Relaxed crystal structures

SrNi2AlSi (P4/nmm), relaxed in r2SCAN:
{"group": "P4/nmm", "origin": 2, "cell": {"a": 4.026, "c": 11.236}, "sites": [["Sr", "2c", 0.25, 0.25, 0.6485], ["Ni", "4f", 0.75, 0.25, 0.1279], ["Al", "2c", 0.25, 0.25, -0.0058], ["Si", "2c", 0.25, 0.25, 0.2329]]}

NaSr2Ni4Al2Si2 (P4/mmm), relaxed in r2SCAN:
{"group": "P4/mmm", "cell": {"a": 4.017, "c": 13.751}, "sites": [["Sr", "2h", 0.5, 0.5, 0.2902], ["Na", "1b", 0, 0, 0.5], ["Ni", "4i", 0, 0.5, 0.105], ["Al", "1a", 0, 0, 0], ["Al", "1c", 0.5, 0.5, 0], ["Si", "2g", 0, 0, 0.1909]]}

NaSr2Co8Al6Si2 (P4/mmm), relaxed in r2SCAN:
{"group": "P4/mmm", "cell": {"a": 3.96, "c": 19.816}, "sites": [["Sr", "2h", 0.5, 0.5, 0.3484], ["Na", "1b", 0, 0, 0.5], ["Co", "4i", 0, 0.5, 0.0722], ["Co", "4i", 0, 0.5, 0.219], ["Al", "1a", 0, 0, 0], ["Al", "1c", 0.5, 0.5, 0], ["Al", "2g", 0, 0, 0.1436], ["Al", "2h", 0.5, 0.5, 0.1473], ["Si", "2g", 0, 0, 0.2771]]}

NaSr2Co8Be6Si2 (P4/mmm), relaxed in r2SCAN:
{"group": "P4/mmm", "cell": {"a": 3.737, "c": 19.641}, "sites": [["Sr", "2h", 0.5, 0.5, 0.3375], ["Na", "1b", 0, 0, 0.5], ["Co", "4i", 0, 0.5, 0.0641], ["Co", "4i", 0, 0.5, 0.1932], ["Be", "1a", 0, 0, 0], ["Be", "1c", 0.5, 0.5, 0], ["Be", "2g", 0, 0, 0.126], ["Be", "2h", 0.5, 0.5, 0.1299], ["Si", "2g", 0, 0, 0.2548]]}

LiSr2Co8Al6Si2 (P4/mmm), relaxed in r2SCAN:
{"group": "P4/mmm", "cell": {"a": 3.959, "c": 18.642}, "sites": [["Sr", "2h", 0.5, 0.5, 0.3708], ["Li", "1b", 0, 0, 0.5], ["Co", "4i", 0, 0.5, 0.0767], ["Co", "4i", 0, 0.5, 0.2326], ["Al", "1a", 0, 0, 0], ["Al", "1c", 0.5, 0.5, 0], ["Al", "2g", 0, 0, 0.1527], ["Al", "2h", 0.5, 0.5, 0.1568], ["Si", "2g", 0, 0, 0.2946]]}

NaSr2Co8Al8 (P4/mmm), relaxed in r2SCAN:
{"group": "P4/mmm", "cell": {"a": 4.028, "c": 19.436}, "sites": [["Sr", "2h", 0.5, 0.5, 0.356], ["Na", "1b", 0, 0, 0.5], ["Co", "4i", 0, 0.5, 0.0729], ["Co", "4i", 0, 0.5, 0.2195], ["Al", "1a", 0, 0, 0], ["Al", "1c", 0.5, 0.5, 0], ["Al", "2g", 0, 0, 0.1456], ["Al", "2h", 0.5, 0.5, 0.1499], ["Al", "2g", 0, 0, 0.2835]]}

NaSr2Co8Al6Ge2 (P4/mmm), relaxed in r2SCAN:
{"group": "P4/mmm", "cell": {"a": 3.99, "c": 19.75}, "sites": [["Sr", "2h", 0.5, 0.5, 0.3496], ["Na", "1b", 0, 0, 0.5], ["Co", "4i", 0, 0.5, 0.0719], ["Co", "4i", 0, 0.5, 0.2177], ["Al", "1a", 0, 0, 0], ["Al", "1c", 0.5, 0.5, 0], ["Al", "2g", 0, 0, 0.1435], ["Al", "2h", 0.5, 0.5, 0.1469], ["Ge", "2g", 0, 0, 0.283]]}

NaSr2Co8Be3Si5 (P4/mmm), relaxed in r2SCAN:
{"group": "P4/mmm", "cell": {"a": 3.764, "c": 19.939}, "sites": [["Sr", "2h", 0.5, 0.5, 0.3398], ["Na", "1b", 0, 0, 0.5], ["Co", "4i", 0, 0.5, 0.0663], ["Co", "4i", 0, 0.5, 0.1997], ["Si", "1a", 0, 0, 0], ["Be", "1c", 0.5, 0.5, 0], ["Be", "2g", 0, 0, 0.1339], ["Si", "2h", 0.5, 0.5, 0.1355], ["Si", "2g", 0, 0, 0.2623]]}

NaLiSr4Co16Al12Si4 (P4/mmm), relaxed in r2SCAN:
{"group": "P4/mmm", "cell": {"a": 5.6, "c": 19.217}, "sites": [["Sr", "4i", 0, 0.5, 0.3593], ["Na", "1b", 0, 0, 0.5], ["Li", "1d", 0.5, 0.5, 0.5], ["Co", "8r", 0.25, 0.25, 0.0744], ["Co", "8r", 0.2501, 0.2501, 0.2257], ["Al", "1a", 0, 0, 0], ["Al", "1c", 0.5, 0.5, 0], ["Al", "2f", 0, 0.5, 0], ["Al", "2g", 0, 0, 0.1482], ["Al", "2h", 0.5, 0.5, 0.1481], ["Al", "4i", 0, 0.5, 0.152], ["Si", "2g", 0, 0, 0.286], ["Si", "2h", 0.5, 0.5, 0.2856]]}

NaLiSr4Co16Al12Si4 (P4mm), relaxed in r2SCAN:
{"group": "P4mm", "cell": {"a": 3.959, "c": 38.461}, "sites": [["Co", "2c", 0.5, 0, 0], ["Co", "2c", 0.5, 0, 0.075], ["Co", "2c", 0.5, 0, 0.1497], ["Co", "2c", 0.5, 0, 0.2255], ["Co", "2c", 0.5, 0, 0.925], ["Co", "2c", 0.5, 0, 0.8502], ["Co", "2c", 0.5, 0, 0.7744], ["Co", "2c", 0.5, 0, 0.5147], ["Al", "1a", 0, 0, 0.0375], ["Al", "1b", 0.5, 0.5, 0.0375], ["Al", "1a", 0, 0, 0.1123], ["Al", "1b", 0.5, 0.5, 0.1125], ["Al", "1a", 0, 0, 0.1866], ["Al", "1b", 0.5, 0.5, 0.1885], ["Al", "1a", 0, 0, 0.9625], ["Al", "1b", 0.5, 0.5, 0.9625], ["Al", "1a", 0, 0, 0.8875], ["Al", "1b", 0.5, 0.5, 0.8877], ["Al", "1a", 0, 0, 0.8114], ["Al", "1b", 0.5, 0.5, 0.8134], ["Si", "1a", 0, 0, 0.2555], ["Si", "1a", 0, 0, 0.4862], ["Si", "1b", 0.5, 0.5, 0.5434], ["Si", "1b", 0.5, 0.5, 0.7444], ["Sr", "1b", 0.5, 0.5, 0.2919], ["Sr", "1b", 0.5, 0.5, 0.4464], ["Sr", "1a", 0, 0, 0.5832], ["Sr", "1a", 0, 0, 0.7077], ["Na", "1a", 0, 0, 0.369], ["Li", "1b", 0.5, 0.5, 0.6462]]}
